Relaxed structures: I4/mmm Gd2BiO2(103) on Fm-3m Cu(100)

2 cells of Gd2BiO2(103) on 11 of Cu(100), with [010] along [01-2]; the film is strained by +3.8% and −2.5% in the plane and −0.8% along its normal. The learned potential PET-MAD placed the film on the substrate, for up to three pairs of terminations. DFT then relaxed up to 6 Å on each side of the interface, with the rest of the substrate held and the rest of the film rigid, and the same atoms of each slab alone.

The interface (8 Bi, 77 Cu, 16 Gd and 16 O atoms), relaxed in r2SCAN+rVV10:
117
Lattice="2.5239 7.5718 0 -7.5718 5.0479 0 0 0 35.84" pbc="T T F"
Cu -2.524 2.523 6.715
Cu 0 2.523 6.715
Cu -5.048 5.047 6.715
Cu -2.524 5.047 6.715
Cu 0 5.047 6.715
Cu -5.048 7.571 6.715
Cu -2.524 7.57 6.715
Cu 0 7.57 6.715
Cu 2.524 7.571 6.715
Cu -5.048 10.095 6.715
Cu -2.524 10.095 6.715
Cu -1.263 1.261 8.433
Cu -3.787 3.784 8.433
Cu -1.263 3.784 8.433
Cu 1.261 3.784 8.433
Cu -6.311 6.308 8.433
Cu -3.787 6.308 8.433
Cu -1.263 6.308 8.433
Cu 1.261 6.308 8.433
Cu -3.787 8.832 8.433
Cu -1.263 8.832 8.433
Cu -3.787 11.356 8.433
Cu 0.001 0.001 10.211
Cu -2.523 2.525 10.211
Cu 0.001 2.525 10.211
Cu -5.047 5.049 10.211
Cu -2.523 5.049 10.211
Cu 0.001 5.049 10.211
Cu -5.047 7.573 10.211
Cu -2.523 7.573 10.211
Cu 0.001 7.573 10.211
Cu -5.047 10.097 10.211
Cu -2.523 10.097 10.211
Cu -1.262 1.262 11.965
Cu -3.786 3.786 11.965
Cu -1.262 3.786 11.965
Cu 1.262 3.786 11.965
Cu -6.31 6.31 11.965
Cu -3.786 6.31 11.965
Cu -1.262 6.31 11.965
Cu 1.262 6.31 11.965
Cu -3.786 8.834 11.965
Cu -1.262 8.834 11.965
Cu -3.786 11.358 11.965
Cu -2.536 5.065 13.745
Cu -5.035 7.584 13.737
Cu -2.544 2.499 13.752
Cu -0.011 2.5 13.757
Cu -5.051 5.031 13.75
Cu 0.011 5.072 13.76
Cu -2.513 7.603 13.764
Cu 0.001 7.579 13.757
Cu 2.514 7.566 13.769
Cu -5.034 10.112 13.756
Cu -2.53 10.086 13.751
Cu -1.289 3.775 15.44
Cu -3.82 3.75 15.53
Cu -6.283 6.269 15.494
Cu -3.8 6.366 15.512
Cu -1.246 6.391 15.513
Cu -6.26 8.842 15.475
Cu -1.335 1.21 15.583
Cu 1.294 6.326 15.607
Cu -3.776 8.857 15.585
Cu -3.781 11.338 15.574
Cu -1.292 8.875 15.667
Cu 0.007 2.507 17.051
Cu -2.496 5.098 17.07
Cu -0.02 4.972 17.173
Cu -4.941 5.085 17.296
Cu -5.153 7.541 17.333
Cu -2.486 2.619 17.384
Cu -7.505 5.074 17.378
Cu -2.617 7.589 17.431
Cu -0.029 7.552 17.386
Cu -5.104 10.077 17.382
Cu -2.571 10.141 17.466
O -0.843 7.031 19.223
O -2.199 3.164 19.322
Bi -4.174 8.476 19.647
Bi -5.615 4.449 19.74
Gd -0.118 2.478 19.838
Gd -2.219 5.34 19.886
Gd 1.175 6.286 19.881
Gd -0.975 9.112 20.056
O -0.209 4.629 20.538
O 1.074 8.416 20.605
O 0.419 2.304 22.009
O 1.641 6.088 22.06
Gd 0.226 4.46 22.741
Gd -5.173 6.645 22.747
Gd -1.019 0.693 22.772
Gd -3.931 10.439 22.753
Bi -3.014 3.627 22.92
Bi -1.754 7.39 22.922
O -6.578 5.019 23.436
O -5.324 8.795 23.431
O -4.898 6.519 24.97
O -3.636 10.305 24.97
Bi -0.903 2.836 25.602
Gd -2.931 5.817 25.625
Bi 0.359 6.622 25.602
Gd -1.669 9.603 25.625
Gd -6.29 4.884 25.663
Gd -5.028 8.67 25.663
O -4.296 4.181 26.328
O -3.034 7.966 26.328
O -2.648 5.715 27.873
O -1.386 9.501 27.873
Gd -4.013 4.066 28.458
Bi -6.254 7.042 28.463
Gd -2.751 7.852 28.458
Bi -4.992 10.828 28.463
Gd -0.707 5.064 28.627
Gd 0.555 8.849 28.627
O -2.079 3.415 29.275
O -0.817 7.201 29.275

The strained slab of I4/mmm Gd2BiO2(103) alone (8 Bi, 16 Gd and 16 O atoms), relaxed in r2SCAN+rVV10:
40
Lattice="2.5239 7.5718 0 -7.5718 5.0479 0 0 0 24" pbc="T T F"
O -1.943 3.115 6.858
O -0.675 6.903 6.854
Gd -2.067 5.257 7.531
Gd -0.808 9.041 7.533
Bi -5.367 4.573 7.643
Gd 0.028 2.451 7.662
Gd 1.294 6.24 7.657
Bi -4.109 8.299 7.654
O -0.104 4.6 8.283
O 1.152 8.385 8.287
O 0.34 2.331 9.82
O 1.609 6.116 9.815
Gd 0.204 4.491 10.538
Gd -5.215 6.674 10.527
Gd 1.464 8.274 10.541
Gd -3.95 10.46 10.527
Bi -3.055 3.671 10.602
Bi -1.799 7.452 10.596
O -6.646 5.048 11.242
O -5.383 8.837 11.241
O -4.906 6.539 12.744
O -3.644 10.325 12.744
Bi -0.911 2.856 13.376
Gd -6.298 4.904 13.437
Gd -2.938 5.837 13.4
Bi 0.351 6.642 13.376
Gd -5.036 8.69 13.437
Gd -1.677 9.623 13.4
O -4.303 4.201 14.103
O -3.041 7.986 14.103
O -2.656 5.735 15.647
O -1.394 9.521 15.647
Gd -4.02 4.086 16.233
Bi -6.261 7.062 16.237
Gd -2.758 7.872 16.233
Bi -4.999 10.848 16.237
Gd -0.714 5.084 16.401
Gd 0.548 8.869 16.401
O -2.087 3.435 17.049
O -0.825 7.221 17.049
